Relaxed crystal structures

MoSe2 (P63/mmc), relaxed in HSE06+D3:
{"group": "P6_3/mmc", "cell": {"a": 3.24, "c": 12.572}, "sites": [["Mo", "2b", 0, 0, 0.25], ["Se", "4f", "1/3", "2/3", 0.1187]]}

GeSe (Pnma), relaxed in HSE06+D3:
{"group": "Pnma", "cell": {"a": 10.85, "b": 3.801, "c": 4.508}, "sites": [["Ge", "4c", 0.1227, 0.25, 0.12], ["Se", "4c", 0.3525, 0.25, 0.9954]]}

HfSe3 (P21/m), relaxed in HSE06+D3:
{"group": "P2_1/m", "cell": {"a": 5.289, "b": 3.685, "c": 9.219, "beta": 97.55}, "sites": [["Hf", "2e", 0.214, 0.25, 0.3398], ["Se", "2e", 0.0531, 0.25, 0.8308], ["Se", "2e", 0.6113, 0.25, 0.8399], ["Se", "2e", 0.7371, 0.25, 0.4454]]}

HfSe2 (P-3m1), relaxed in HSE06+D3:
{"group": "P-3m1", "cell": {"a": 3.705, "c": 5.982}, "sites": [["Hf", "1a", 0, 0, 0], ["Se", "2d", "1/3", "2/3", 0.2625]]}

ZrSe3 (P21/m), relaxed in HSE06+D3:
{"group": "P2_1/m", "cell": {"a": 5.297, "b": 3.705, "c": 9.223, "beta": 97.46}, "sites": [["Zr", "2e", 0.2143, 0.25, 0.3395], ["Se", "2e", 0.0525, 0.25, 0.8309], ["Se", "2e", 0.6136, 0.25, 0.842], ["Se", "2e", 0.7369, 0.25, 0.4444]]}

SiSe (Cmc21), relaxed in HSE06+D3:
{"group": "Cmc2_1", "cell": {"a": 3.479, "b": 13.625, "c": 3.911}, "sites": [["Si", "4a", 0, 0.0469, 0], ["Se", "4a", 0, 0.3463, 0.4236]]}

SiSe (Pnma), relaxed in HSE06+D3:
{"group": "Pnma", "cell": {"a": 10.543, "b": 3.64, "c": 4.463}, "sites": [["Si", "4c", 0.123, 0.25, 0.1064], ["Se", "4c", 0.3512, 0.25, 0.9711]]}
